Relaxed structures: P63/mmc Mo2GaC(0001) on Cmc21 Si2N2O(110)

10 cells of Mo2GaC(0001) on 3 of Si2N2O(110), with [1-100] along [1-10]; the film is strained by −1.1% and −4.5% in the plane and +4.1% along its normal. The learned potential PET-MAD placed the film on the substrate, for up to three pairs of terminations. DFT then relaxed up to 6 Å on each side of the interface, with the rest of the substrate held and the rest of the film rigid, and the same atoms of each slab alone.

The interface (20 C, 20 Ga, 40 Mo, 48 N, 24 O and 48 Si atoms), relaxed in r2SCAN+rVV10:
200
Lattice="0 5.2174 0 -14.5465 0 0 0 0 44.8" pbc="T T F"
N -13.819 2.259 7.207
N -8.97 2.259 7.207
N -4.121 2.259 7.207
Si -12.316 2.621 7.623
Si -7.467 2.621 7.623
Si -2.618 2.621 7.623
O -11.732 4.103 7.733
O -6.883 4.103 7.733
O -2.034 4.103 7.733
N -11.366 1.462 8.365
N -6.517 1.462 8.365
N -1.668 1.462 8.365
Si -14.519 1.683 8.607
Si -9.67 1.683 8.607
Si -4.821 1.683 8.607
Si -12.12 0.007 8.886
Si -7.272 0.007 8.886
Si -2.423 0.007 8.886
N -13.802 0.19 9.174
N -8.953 0.19 9.174
N -4.104 0.19 9.174
O -14.326 2.77 9.841
O -9.477 2.77 9.841
O -4.628 2.77 9.841
Si -9.701 4.314 10.292
Si -4.852 4.314 10.292
Si -0.003 4.314 10.292
N -11.379 4.71 10.35
N -6.53 4.71 10.35
N -1.681 4.71 10.35
N -13.799 4.506 11.831
N -8.95 4.506 11.831
N -4.102 4.506 11.831
Si -12.126 4.879 11.894
Si -7.277 4.879 11.894
Si -2.429 4.879 11.894
O -11.867 1.174 12.425
O -7.019 1.174 12.425
O -2.17 1.174 12.425
N -11.373 3.775 12.985
N -6.524 3.775 12.985
N -1.675 3.775 12.985
Si -9.699 4.005 13.301
Si -4.85 4.005 13.301
Si -0.001 4.005 13.301
Si -12.123 2.328 13.539
Si -7.274 2.328 13.539
Si -2.425 2.328 13.539
N -13.797 2.558 13.855
N -8.948 2.558 13.855
N -4.1 2.558 13.855
O -14.292 5.16 14.415
O -9.443 5.16 14.415
O -4.594 5.16 14.415
Si -9.699 1.455 14.951
Si -4.85 1.455 14.951
Si -0.001 1.455 14.951
N -11.373 1.84 15.016
N -6.524 1.84 15.016
N -1.675 1.84 15.016
N -13.797 1.605 16.492
N -8.948 1.605 16.492
N -4.1 1.605 16.492
Si -12.123 1.991 16.558
Si -7.274 1.991 16.558
Si -2.425 1.991 16.558
O -11.867 3.503 17.093
O -7.019 3.503 17.093
O -2.17 3.503 17.093
N -11.373 0.887 17.653
N -6.524 0.887 17.653
N -1.675 0.887 17.653
Si -9.699 1.118 17.969
Si -4.85 1.118 17.969
Si -0.001 1.118 17.969
Si -12.123 4.658 18.207
Si -7.274 4.658 18.207
Si -2.425 4.658 18.207
N -13.797 4.888 18.523
N -8.948 4.888 18.523
N -4.1 4.888 18.523
O -14.292 2.272 19.084
O -9.443 2.272 19.084
O -4.594 2.272 19.084
Si -9.699 3.783 19.617
Si -4.85 3.785 19.625
Si -0.012 3.785 19.605
N -11.378 4.128 19.651
N -6.526 4.156 19.68
N -1.688 4.153 19.694
N -13.816 3.968 21.145
N -8.969 3.98 21.169
N -4.098 3.964 21.185
Si -12.129 4.33 21.174
Si -7.281 4.335 21.22
Si -2.41 4.309 21.256
O -11.823 0.644 21.587
O -7.012 0.639 21.694
O -2.084 0.587 21.794
N -11.414 3.231 22.275
N -6.536 3.226 22.321
N -1.664 3.214 22.392
Si -14.514 3.365 22.588
Si -9.739 3.427 22.617
Si -4.854 3.378 22.625
Si -12.136 1.737 22.745
Si -2.368 1.719 22.933
Si -7.302 1.755 22.85
N -13.848 1.843 22.954
N -8.999 1.946 23.057
N -4.071 1.909 23.075
O -14.071 4.433 23.808
O -9.565 4.522 23.856
O -4.591 4.459 23.881
Si -14.448 0.797 24.188
Si -4.835 0.875 24.245
N -6.491 1.243 24.243
N -11.471 1.264 24.208
Si -9.778 0.946 24.275
N -1.64 1.121 24.414
Mo -3.22 1.535 26.229
Mo -11.982 1.594 26.218
Mo -13.572 4.228 26.228
Mo -4.71 4.215 26.249
Mo -6.252 1.602 26.297
Mo -0.508 1.602 26.341
Mo -1.854 4.29 26.33
Mo -10.487 4.223 26.356
Mo -7.662 4.22 26.41
Mo -9.118 1.566 26.535
C -13.466 2.467 27.388
C -4.734 2.458 27.416
C -12.057 5.082 27.373
C -10.616 2.485 27.532
C -1.897 2.591 27.53
C -6.163 5.105 27.482
C -3.328 5.115 27.503
C -0.378 5.093 27.522
C -7.629 2.517 27.582
C -9.119 5.069 27.634
Mo -13.484 0.764 28.697
Mo -4.734 0.793 28.745
Mo -12.086 3.366 28.666
Mo -6.141 3.376 28.714
Mo -3.335 3.383 28.732
Mo -0.371 3.365 28.716
Mo -10.639 0.728 28.756
Mo -7.604 0.752 28.789
Mo -1.861 0.797 28.757
Mo -9.128 3.352 28.792
Ga -12.03 1.657 30.876
Ga -9.121 1.657 30.876
Ga -6.212 1.657 30.876
Ga -3.302 1.657 30.876
Ga -0.393 1.657 30.876
Ga -13.485 4.266 30.876
Ga -10.575 4.266 30.876
Ga -7.666 4.266 30.876
Ga -4.757 4.266 30.876
Ga -1.847 4.266 30.876
Mo -13.486 0.779 33.021
Mo -10.576 0.779 33.021
Mo -7.667 0.779 33.021
Mo -4.758 0.779 33.021
Mo -1.849 0.779 33.021
Mo -12.031 3.388 33.021
Mo -9.122 3.388 33.021
Mo -6.213 3.388 33.021
Mo -3.303 3.388 33.021
Mo -0.394 3.388 33.021
C -13.486 2.483 34.271
C -10.577 2.483 34.271
C -7.667 2.483 34.271
C -4.758 2.483 34.271
C -1.849 2.483 34.271
C -12.031 5.092 34.271
C -9.122 5.092 34.271
C -6.213 5.092 34.271
C -3.304 5.092 34.271
C -0.394 5.092 34.271
Mo -12.026 1.58 35.499
Mo -9.117 1.58 35.499
Mo -6.208 1.58 35.499
Mo -3.298 1.58 35.499
Mo -0.389 1.58 35.499
Mo -13.481 4.189 35.499
Mo -10.572 4.189 35.499
Mo -7.662 4.189 35.499
Mo -4.753 4.189 35.499
Mo -1.844 4.189 35.499
Ga -13.487 0.723 37.625
Ga -10.577 0.723 37.625
Ga -7.668 0.723 37.625
Ga -4.759 0.723 37.625
Ga -1.849 0.723 37.625
Ga -12.032 3.332 37.625
Ga -9.123 3.332 37.625
Ga -6.213 3.332 37.625
Ga -3.304 3.332 37.625
Ga -0.395 3.332 37.625

The strained slab of P63/mmc Mo2GaC(0001) alone (20 C, 20 Ga and 40 Mo atoms), relaxed in r2SCAN+rVV10:
80
Lattice="0 5.2174 0 -14.5465 0 0 0 0 25.6" pbc="T T F"
Mo -12.05 1.728 7.177
Mo -9.14 1.728 7.176
Mo -6.231 1.728 7.176
Mo -3.322 1.728 7.176
Mo -0.412 1.728 7.177
Mo -13.504 4.336 7.177
Mo -10.595 4.337 7.176
Mo -7.685 4.337 7.176
Mo -4.777 4.337 7.176
Mo -1.867 4.337 7.176
C -12.05 0 8.343
C -9.14 0 8.343
C -6.231 0 8.343
C -3.322 0 8.343
C -0.412 0 8.343
C -13.504 2.608 8.343
C -10.595 2.608 8.343
C -7.686 2.609 8.343
C -4.776 2.608 8.343
C -1.867 2.608 8.343
Mo -13.504 0.871 9.596
Mo -10.595 0.871 9.596
Mo -7.686 0.872 9.596
Mo -4.777 0.872 9.596
Mo -1.867 0.872 9.596
Mo -12.05 3.48 9.596
Mo -9.14 3.48 9.596
Mo -6.231 3.48 9.596
Mo -3.322 3.48 9.596
Mo -0.413 3.48 9.596
Ga -12.05 1.767 11.728
Ga -9.14 1.767 11.728
Ga -6.231 1.767 11.728
Ga -3.322 1.767 11.728
Ga -0.412 1.767 11.728
Ga -13.504 4.376 11.728
Ga -10.595 4.376 11.728
Ga -7.686 4.376 11.728
Ga -4.776 4.376 11.728
Ga -1.867 4.376 11.728
Mo -13.505 0.889 13.872
Mo -10.596 0.889 13.872
Mo -7.687 0.889 13.872
Mo -4.777 0.889 13.872
Mo -1.868 0.889 13.872
Mo -12.051 3.498 13.872
Mo -9.141 3.498 13.872
Mo -6.232 3.498 13.872
Mo -3.323 3.498 13.872
Mo -0.413 3.498 13.872
C -13.506 2.593 15.122
C -10.596 2.593 15.122
C -7.687 2.593 15.122
C -4.778 2.593 15.122
C -1.869 2.593 15.122
C -12.051 5.202 15.122
C -9.142 5.202 15.122
C -6.232 5.202 15.122
C -3.323 5.202 15.122
C -0.414 5.202 15.122
Mo -12.046 1.69 16.35
Mo -9.137 1.69 16.35
Mo -6.227 1.69 16.35
Mo -3.318 1.69 16.35
Mo -0.409 1.69 16.35
Mo -13.501 4.299 16.35
Mo -10.591 4.299 16.35
Mo -7.682 4.299 16.35
Mo -4.773 4.299 16.35
Mo -1.863 4.299 16.35
Ga -13.506 0.833 18.476
Ga -10.597 0.833 18.476
Ga -7.688 0.833 18.476
Ga -4.778 0.833 18.476
Ga -1.869 0.833 18.476
Ga -12.052 3.442 18.476
Ga -9.142 3.442 18.476
Ga -6.233 3.442 18.476
Ga -3.324 3.442 18.476
Ga -0.414 3.442 18.476

The interface (20 C, 20 Ga, 40 Mo, 48 N, 24 O and 48 Si atoms), relaxed in r2SCAN+rVV10:
200
Lattice="0 5.2174 0 -14.5465 0 0 0 0 44.8" pbc="T T F"
N -13.819 2.259 7.109
N -8.97 2.259 7.109
N -4.121 2.259 7.109
Si -12.316 2.621 7.526
Si -7.467 2.621 7.526
Si -2.618 2.621 7.526
O -11.732 4.103 7.636
O -6.883 4.103 7.636
O -2.034 4.103 7.636
N -11.366 1.462 8.268
N -6.517 1.462 8.268
N -1.668 1.462 8.268
Si -14.519 1.683 8.509
Si -9.67 1.683 8.509
Si -4.821 1.683 8.509
Si -12.12 0.007 8.789
Si -7.272 0.007 8.789
Si -2.423 0.007 8.789
N -13.802 0.19 9.077
N -8.953 0.19 9.077
N -4.104 0.19 9.077
O -14.326 2.77 9.744
O -9.477 2.77 9.744
O -4.628 2.77 9.744
Si -9.701 4.314 10.194
Si -4.852 4.314 10.194
Si -0.003 4.314 10.194
N -11.379 4.71 10.253
N -6.53 4.71 10.253
N -1.681 4.71 10.253
N -13.799 4.506 11.733
N -8.95 4.506 11.733
N -4.102 4.506 11.733
Si -12.126 4.879 11.796
Si -7.277 4.879 11.796
Si -2.429 4.879 11.796
O -11.867 1.174 12.327
O -7.019 1.174 12.327
O -2.17 1.174 12.327
N -11.373 3.775 12.887
N -6.524 3.775 12.887
N -1.675 3.775 12.887
Si -9.699 4.005 13.203
Si -4.85 4.005 13.203
Si -0.001 4.005 13.203
Si -12.123 2.328 13.441
Si -7.274 2.328 13.441
Si -2.425 2.328 13.441
N -13.797 2.558 13.757
N -8.948 2.558 13.757
N -4.1 2.558 13.757
O -14.292 5.16 14.318
O -9.443 5.16 14.318
O -4.594 5.16 14.318
Si -9.699 1.455 14.853
Si -4.85 1.455 14.853
Si -0.001 1.455 14.853
N -11.373 1.84 14.918
N -6.524 1.84 14.918
N -1.675 1.84 14.918
N -13.797 1.605 16.395
N -8.948 1.605 16.395
N -4.1 1.605 16.395
Si -12.123 1.991 16.46
Si -7.274 1.991 16.46
Si -2.425 1.991 16.46
O -11.867 3.503 16.995
O -7.019 3.503 16.995
O -2.17 3.503 16.995
N -11.373 0.887 17.556
N -6.524 0.887 17.556
N -1.675 0.887 17.556
Si -9.699 1.118 17.872
Si -4.85 1.118 17.872
Si -0.001 1.118 17.872
Si -12.123 4.658 18.11
Si -7.274 4.658 18.11
Si -2.425 4.658 18.11
N -13.797 4.888 18.426
N -8.948 4.888 18.426
N -4.1 4.888 18.426
O -14.292 2.272 18.986
O -9.443 2.272 18.986
O -4.594 2.272 18.986
Si -14.541 3.783 19.523
Si -9.706 3.786 19.525
Si -4.855 3.783 19.5
N -11.377 4.194 19.612
N -6.525 4.186 19.594
N -1.67 4.158 19.577
N -4.08 3.881 21.02
N -13.798 3.944 21.072
N -8.953 3.936 21.066
Si -7.272 4.28 21.146
Si -2.416 4.292 21.119
Si -12.123 4.338 21.172
O -2.106 0.578 21.652
O -7.008 0.518 21.804
O -11.893 0.617 21.773
N -6.518 3.113 22.165
N -1.681 3.192 22.227
N -11.371 3.217 22.266
Si -4.846 3.281 22.431
Si -9.693 3.456 22.548
Si -0.016 3.484 22.551
Si -2.42 1.722 22.767
Si -7.245 1.728 22.869
Si -12.13 1.786 22.895
N -4.11 1.842 22.998
N -8.921 2.024 23.113
N -13.812 2.063 23.162
O -4.559 4.408 23.546
O -14.324 4.681 23.638
O -9.414 4.628 23.66
Si -4.81 0.687 24.088
Si -9.683 0.932 24.209
Si -0.096 0.965 24.213
N -6.41 1.273 24.317
N -1.773 1.31 24.291
N -11.348 1.317 24.361
Ga -2.533 1.649 26.081
Ga -11.623 1.691 26.238
Ga -6.115 1.833 26.157
Ga -4.307 5.016 26.302
Ga -8.83 1.316 26.409
Ga -1.238 4.008 26.432
Ga -7.38 4.101 26.382
Ga -14.271 1.312 26.485
Ga -12.979 3.995 26.453
Ga -10.182 3.978 26.492
Mo -4.306 2.187 28.265
Mo -7.26 2.245 28.444
Mo -1.357 2.238 28.437
Mo -2.82 4.889 28.439
Mo -12.999 2.255 28.547
Mo -10.151 2.259 28.53
Mo -5.783 4.888 28.454
Mo -14.446 4.876 28.59
Mo -11.577 4.927 28.574
Mo -8.692 4.889 28.572
C -4.296 0.592 29.628
C -5.719 3.151 29.61
C -2.885 3.151 29.606
C -7.201 0.574 29.723
C -1.407 0.567 29.722
C -14.496 3.15 29.748
C -8.661 3.162 29.743
C -13.02 0.572 29.817
C -10.127 0.573 29.805
C -11.569 3.199 29.78
Mo -5.727 1.494 30.901
Mo -2.871 1.495 30.908
Mo -7.172 4.062 30.949
Mo -4.298 4.085 30.898
Mo -1.436 4.059 30.949
Mo -14.517 1.472 30.986
Mo -11.57 1.485 31.023
Mo -8.636 1.478 30.986
Mo -13.042 4.061 31.005
Mo -10.103 4.07 31.002
Ga -13.03 2.34 33.097
Ga -10.12 2.34 33.097
Ga -7.211 2.34 33.097
Ga -4.302 2.34 33.097
Ga -1.393 2.34 33.097
Ga -14.485 4.949 33.097
Ga -11.575 4.949 33.097
Ga -8.666 4.949 33.097
Ga -5.756 4.949 33.097
Ga -2.847 4.949 33.097
Mo -14.48 1.459 35.225
Mo -11.571 1.459 35.225
Mo -8.662 1.459 35.225
Mo -5.752 1.459 35.225
Mo -2.843 1.459 35.225
Mo -13.025 4.068 35.225
Mo -10.116 4.068 35.225
Mo -7.207 4.068 35.225
Mo -4.298 4.068 35.225
Mo -1.388 4.068 35.225
C -13.027 0.585 36.495
C -10.118 0.585 36.495
C -7.208 0.585 36.495
C -4.299 0.585 36.495
C -1.39 0.585 36.495
C -14.482 3.193 36.495
C -11.572 3.193 36.495
C -8.663 3.193 36.495
C -5.754 3.193 36.495
C -2.844 3.193 36.495
Mo -13.024 2.312 37.701
Mo -10.115 2.312 37.701
Mo -7.206 2.312 37.701
Mo -4.297 2.312 37.701
Mo -1.387 2.312 37.701
Mo -14.479 4.92 37.701
Mo -11.57 4.92 37.701
Mo -8.661 4.92 37.701
Mo -5.751 4.92 37.701
Mo -2.842 4.92 37.701

The strained slab of P63/mmc Mo2GaC(0001) alone (20 C, 20 Ga and 40 Mo atoms), relaxed in r2SCAN+rVV10:
80
Lattice="0 5.2174 0 -14.5465 0 0 0 0 25.6" pbc="T T F"
Ga -7.205 4.187 7.147
Ga -4.263 4.186 7.147
Ga -14.456 1.573 7.152
Ga -11.557 1.573 7.152
Ga -8.663 1.571 7.155
Ga -5.733 1.582 7.185
Ga -2.803 1.571 7.155
Ga -13.009 4.183 7.158
Ga -10.119 4.179 7.151
Ga -1.348 4.178 7.151
Mo -13.005 2.474 9.368
Mo -10.098 2.471 9.367
Mo -7.19 2.472 9.355
Mo -4.273 2.472 9.355
Mo -1.365 2.471 9.366
Mo -14.455 5.081 9.369
Mo -11.555 5.081 9.367
Mo -8.645 5.077 9.362
Mo -5.731 5.078 9.36
Mo -2.818 5.077 9.362
C -13.005 0.757 10.595
C -10.096 0.753 10.593
C -7.187 0.752 10.586
C -4.277 0.752 10.586
C -1.368 0.753 10.593
C -14.46 3.362 10.596
C -11.55 3.362 10.596
C -8.641 3.363 10.59
C -5.732 3.359 10.586
C -2.822 3.363 10.59
Mo -14.461 1.646 11.83
Mo -11.549 1.646 11.83
Mo -8.639 1.646 11.823
Mo -5.732 1.645 11.821
Mo -2.825 1.646 11.823
Mo -13.005 4.257 11.828
Mo -10.095 4.255 11.829
Mo -7.185 4.255 11.825
Mo -4.279 4.254 11.824
Mo -1.369 4.255 11.829
Ga -13.007 2.521 13.96
Ga -10.097 2.521 13.96
Ga -7.188 2.521 13.96
Ga -4.279 2.521 13.96
Ga -1.369 2.521 13.96
Ga -14.461 5.129 13.96
Ga -11.552 5.129 13.96
Ga -8.643 5.129 13.96
Ga -5.733 5.129 13.96
Ga -2.824 5.129 13.96
Mo -14.457 1.64 16.089
Mo -11.548 1.64 16.089
Mo -8.639 1.64 16.089
Mo -5.729 1.64 16.089
Mo -2.82 1.64 16.089
Mo -13.002 4.248 16.089
Mo -10.093 4.248 16.089
Mo -7.184 4.248 16.089
Mo -4.274 4.248 16.089
Mo -1.365 4.248 16.089
C -13.004 0.765 17.359
C -10.095 0.765 17.359
C -7.185 0.765 17.359
C -4.276 0.765 17.359
C -1.367 0.765 17.359
C -14.459 3.373 17.359
C -11.549 3.373 17.359
C -8.64 3.373 17.359
C -5.731 3.373 17.359
C -2.821 3.373 17.359
Mo -13.001 2.492 18.565
Mo -10.092 2.492 18.565
Mo -7.183 2.492 18.565
Mo -4.274 2.492 18.565
Mo -1.364 2.492 18.565
Mo -14.456 5.101 18.565
Mo -11.547 5.101 18.565
Mo -8.637 5.101 18.565
Mo -5.728 5.101 18.565
Mo -2.819 5.101 18.565
